Relaxed structures: Cmcm FeAl6(100) on F-43m YNiBi(110)

1 cell of FeAl6(100) on 2 of YNiBi(110), with [010] along [001]; the film is strained by +4.9% and +0.6% in the plane and −0.9% along its normal. The learned potential PET-MAD placed the film on the substrate, for up to three pairs of terminations. DFT then relaxed up to 6 Å on each side of the interface, with the rest of the substrate held and the rest of the film rigid, and the same atoms of each slab alone.

The interface (48 Al, 20 Bi, 8 Fe, 20 Ni and 20 Y atoms), relaxed in r2SCAN+rVV10:
116
Lattice="0 6.4275 0 -9.0898 0 0 0 0 50.4" pbc="T T F"
Bi -6.817 0.04 7.125
Bi -2.272 0.04 7.125
Y -6.82 3.206 7.296
Y -2.275 3.206 7.296
Ni -4.548 1.529 7.45
Ni -0.004 1.529 7.45
Bi -4.548 3.231 9.532
Bi -0.003 3.231 9.532
Ni -6.818 4.821 9.502
Ni -2.273 4.821 9.502
Y -4.546 6.426 9.512
Y -0.001 6.426 9.512
Bi -6.817 0 11.809
Bi -2.272 0 11.809
Ni -4.545 1.607 11.809
Ni 0 1.607 11.809
Y -6.817 3.214 11.809
Y -2.272 3.214 11.809
Y -4.545 0 14.082
Y 0 0 14.082
Bi -4.545 3.214 14.082
Bi 0 3.214 14.082
Ni -6.817 4.821 14.082
Ni -2.272 4.821 14.082
Bi -6.817 0 16.355
Bi -2.272 0 16.355
Ni -4.545 1.607 16.355
Ni 0 1.607 16.355
Y -6.817 3.214 16.355
Y -2.272 3.214 16.355
Y -4.545 0 18.627
Y 0 0 18.627
Bi -4.545 3.214 18.627
Bi 0 3.214 18.627
Ni -6.817 4.821 18.627
Ni -2.272 4.821 18.627
Bi -6.817 0 20.899
Bi -2.272 0 20.899
Ni -4.545 1.607 20.899
Ni 0 1.607 20.899
Y -6.817 3.214 20.899
Y -2.272 3.214 20.899
Y -9.088 0.018 23.167
Y -4.546 0.01 23.16
Bi -4.553 3.237 23.174
Bi -0.005 3.233 23.18
Ni -6.825 4.826 23.163
Ni -2.272 4.826 23.154
Ni -4.548 1.621 25.347
Bi -6.821 0.085 25.431
Bi -2.254 0.08 25.411
Ni -0.005 1.629 25.429
Y -6.858 3.316 25.498
Y -2.273 3.313 25.485
Bi -4.573 3.19 27.555
Bi -0.07 3.084 27.713
Y -9.062 6.198 27.744
Y -4.498 6.423 27.707
Ni -2.428 3.853 28.993
Ni -6.721 3.698 29.096
Al -6.699 6.146 29.808
Al -2.227 6.211 29.814
Al -8.442 1.785 30.042
Al -4.472 4.551 30.093
Al -5.753 2.234 30.754
Al -3.101 2.244 30.774
Al -1.183 4.093 30.985
Fe -4.47 0.256 31.243
Al -7.655 4.162 31.216
Fe -9.042 6.203 31.291
Al -6.787 0.196 32.391
Al -2.242 6.399 32.395
Al -0.102 1.889 32.545
Al -4.634 4.638 32.625
Al -4.438 1.471 33.37
Al -2.271 3.317 33.447
Al -9.046 5.042 33.447
Al -6.771 3.094 33.482
Al -7.826 0.918 34.794
Al -1.388 0.974 34.783
Fe -0.009 2.976 34.835
Fe -4.551 3.512 34.825
Al -5.922 5.541 34.798
Al -3.244 5.559 34.803
Al -4.564 1.378 36.129
Al -6.837 3.242 36.087
Al -2.294 3.245 36.085
Al -0.024 5.111 36.132
Al -6.84 0.03 37.148
Al -0.017 1.893 37.103
Al -4.562 4.595 37.102
Al -2.294 0.035 37.15
Fe -4.571 0.293 38.442
Al -5.902 2.315 38.442
Al -3.232 2.329 38.443
Al -7.774 4.175 38.44
Al -1.348 4.167 38.442
Fe -0.014 6.195 38.443
Al -6.834 0.03 39.78
Al -2.293 0.029 39.778
Al -0.021 1.821 39.839
Al -4.565 4.664 39.838
Al -4.562 1.427 40.68
Al -0.014 5.062 40.678
Al -6.838 3.243 40.784
Al -2.295 3.25 40.784
Fe -0.018 2.946 42.011
Fe -4.566 3.546 42.021
Al -7.817 0.896 42.356
Al -1.317 0.899 42.354
Al -5.855 5.599 42.358
Al -3.268 5.595 42.355
Al -4.557 1.48 43.276
Al -6.843 3.249 43.315
Al -2.294 3.245 43.321
Al -0.035 5.014 43.274

The strained slab of Cmcm FeAl6(100) alone (48 Al and 8 Fe atoms), relaxed in r2SCAN+rVV10:
56
Lattice="0 6.4275 0 -9.0898 0 0 0 0 26.88" pbc="T T F"
Al -2.093 0.207 6.789
Al -8.802 1.808 6.811
Al -4.258 4.763 6.811
Al -6.638 6.364 6.789
Al -5.758 2.429 7.507
Al -1.213 4.142 7.505
Al -3.167 2.441 7.799
Al -7.712 4.13 7.8
Fe -4.479 0.408 8.039
Fe -9.025 6.162 8.04
Al -6.798 0.293 9.29
Al -2.253 6.277 9.29
Al -0.138 1.861 9.38
Al -4.684 4.71 9.38
Al -4.401 1.537 10.195
Al -6.801 3.086 10.246
Al -2.257 3.484 10.245
Al -8.946 5.033 10.197
Al -7.902 0.965 11.626
Al -1.477 1.037 11.587
Fe -0.078 3.026 11.622
Fe -4.622 3.543 11.622
Al -6.023 5.532 11.587
Al -3.357 5.605 11.627
Al -4.646 1.418 12.924
Al -6.919 3.281 12.882
Al -2.376 3.285 12.88
Al -0.106 5.151 12.926
Al -6.922 0.07 13.943
Al -2.376 0.074 13.945
Al -0.1 1.933 13.897
Al -4.644 4.635 13.896
Fe -4.653 0.333 15.237
Al -5.985 2.355 15.237
Al -3.315 2.369 15.237
Al -7.856 4.215 15.235
Al -1.43 4.207 15.237
Fe -0.097 6.235 15.237
Al -6.917 0.07 16.575
Al -2.376 0.069 16.573
Al -0.103 1.861 16.634
Al -4.647 4.704 16.633
Al -4.645 1.467 17.475
Al -0.096 5.102 17.473
Al -6.92 3.283 17.579
Al -2.377 3.29 17.579
Fe -0.1 2.986 18.806
Fe -4.648 3.586 18.816
Al -1.399 0.939 19.149
Al -7.899 0.936 19.15
Al -5.938 5.639 19.152
Al -3.35 5.635 19.15
Al -4.639 1.52 20.071
Al -6.925 3.289 20.109
Al -2.376 3.285 20.116
Al -0.117 5.054 20.069
